Relaxed surfaces of CaIr2 (Fd-3m)

Miller indices refer to the conventional cell with roughly a = 7.5 Å. A slab's termination, or an adsorbate's site, needn't be the most stable one. Unless it was free, the lattice is the bulk crystal's, which may come from another functional.

A (111) slab (8 Ca and 16 Ir atoms), relaxed in RPBE:
24
Lattice="5.3954 0 0 0 9.345 0 0 0 23.8306" pbc="T T F"
Ir 4.047 2.267 7.673
Ca 1.349 3.964 8.053
Ca 4.047 8.508 8.16
Ir 0.087 1.578 9.629
Ir 2.611 1.578 9.629
Ir 4.047 3.952 9.625
Ir 0.057 6.223 9.778
Ir 2.641 6.223 9.778
Ir 1.349 8.537 9.785
Ca 1.349 3.87 11.444
Ca 4.047 8.591 11.356
Ir 1.349 0.722 11.935
Ir 4.047 5.508 11.896
Ca 4.047 2.36 12.387
Ca 1.349 6.984 12.475
Ir 4.047 7.038 14.045
Ir 2.754 0.007 14.053
Ir 5.339 0.007 14.053
Ir 1.349 2.278 14.205
Ir 2.784 4.652 14.201
Ir 5.309 4.652 14.201
Ca 1.349 7.067 15.671
Ca 4.047 2.266 15.778
Ir 1.349 3.963 16.158

A (111) slab with N added as an adsorbate (8 Ca, 16 Ir and 1 N atoms), relaxed in RPBE with the first 15 atoms held:
25
Lattice="5.3954 0 0 0 9.345 0 0 0 23.8306" pbc="T T F"
Ir 4.047 2.267 6.423
Ca 1.349 3.964 6.803
Ca 4.047 8.508 6.91
Ir 0.087 1.578 8.379
Ir 2.611 1.578 8.379
Ir 4.047 3.952 8.375
Ir 0.057 6.223 8.528
Ir 2.641 6.223 8.528
Ir 1.349 8.537 8.535
Ca 4.047 8.591 10.106
Ca 1.349 3.87 10.194
Ir 4.047 5.508 10.646
Ir 1.349 0.722 10.685
Ca 4.047 2.36 11.137
Ca 1.349 6.984 11.225
Ir 4.046 7.033 12.807
Ir 2.77 9.342 12.82
Ir 5.329 9.342 12.817
Ir 2.768 4.703 12.922
Ir 5.329 4.701 12.919
Ir 1.351 2.179 12.992
Ca 1.348 7.034 14.482
Ca 4.048 2.321 14.624
Ir 1.35 3.872 14.875
N 1.345 3.963 16.578

A (111) slab with N added as an adsorbate (8 Ca, 16 Ir and 1 N atoms), relaxed in RPBE with the first 15 atoms held:
25
Lattice="5.3954 0 0 0 9.345 0 0 0 23.8306" pbc="T T F"
Ir 4.047 2.267 6.423
Ca 1.349 3.964 6.803
Ca 4.047 8.508 6.91
Ir 0.087 1.578 8.379
Ir 2.611 1.578 8.379
Ir 4.047 3.952 8.375
Ir 0.057 6.223 8.528
Ir 2.641 6.223 8.528
Ir 1.349 8.537 8.535
Ca 4.047 8.591 10.106
Ca 1.349 3.87 10.194
Ir 4.047 5.508 10.646
Ir 1.349 0.722 10.685
Ca 4.047 2.36 11.137
Ca 1.349 6.984 11.225
Ir 0.026 0.101 12.935
Ir 2.671 0.101 12.935
Ir 2.717 4.719 12.898
Ir 5.376 4.719 12.898
Ir 4.047 6.919 12.943
Ir 1.349 2.297 12.996
N 4.047 8.528 14.02
Ca 1.349 7.046 14.497
Ca 4.047 2.476 14.579
Ir 1.349 3.945 14.941

A (111) slab with N2 added as an adsorbate (8 Ca, 16 Ir and 2 N atoms), relaxed in RPBE with the first 15 atoms held:
26
Lattice="5.3954 0 0 0 9.345 0 0 0 23.8306" pbc="T T F"
Ir 4.047 2.267 6.423
Ca 1.349 3.964 6.803
Ca 4.047 8.508 6.91
Ir 0.087 1.578 8.379
Ir 2.611 1.578 8.379
Ir 4.047 3.952 8.375
Ir 0.057 6.223 8.528
Ir 2.641 6.223 8.528
Ir 1.349 8.537 8.535
Ca 4.047 8.591 10.106
Ca 1.349 3.87 10.194
Ir 4.047 5.508 10.646
Ir 1.349 0.722 10.685
Ca 4.047 2.36 11.137
Ca 1.349 6.984 11.225
Ir 2.743 0.052 12.812
Ir 5.35 0.053 12.811
Ir 4.047 7.085 12.794
Ir 2.763 4.69 12.891
Ir 5.33 4.69 12.893
Ir 1.348 2.365 12.988
Ca 1.35 7.067 14.507
Ca 4.046 2.362 14.582
Ir 1.349 3.953 14.997
N 1.351 5.175 16.433
N 1.354 6.098 17.136

A (111) slab with N2 added as an adsorbate (8 Ca, 16 Ir and 2 N atoms), relaxed in RPBE with the first 15 atoms held:
26
Lattice="5.3954 0 0 0 9.345 0 0 0 23.8306" pbc="T T F"
Ir 4.047 2.267 6.423
Ca 1.349 3.964 6.803
Ca 4.047 8.508 6.91
Ir 0.087 1.578 8.379
Ir 2.611 1.578 8.379
Ir 4.047 3.952 8.375
Ir 0.057 6.223 8.528
Ir 2.641 6.223 8.528
Ir 1.349 8.537 8.535
Ca 4.047 8.591 10.106
Ca 1.349 3.87 10.194
Ir 4.047 5.508 10.646
Ir 1.349 0.722 10.685
Ca 4.047 2.36 11.137
Ca 1.349 6.984 11.225
Ir 5.353 0.007 12.809
Ir 4.063 7.024 12.804
Ir 2.771 9.337 12.804
Ir 1.356 2.287 12.897
Ir 2.801 4.666 12.911
Ir 5.383 4.618 12.957
Ca 1.364 7.015 14.46
Ca 4.044 2.299 14.603
Ir 1.384 3.912 14.989
N 2.236 3.278 16.559
N 2.831 2.798 17.424
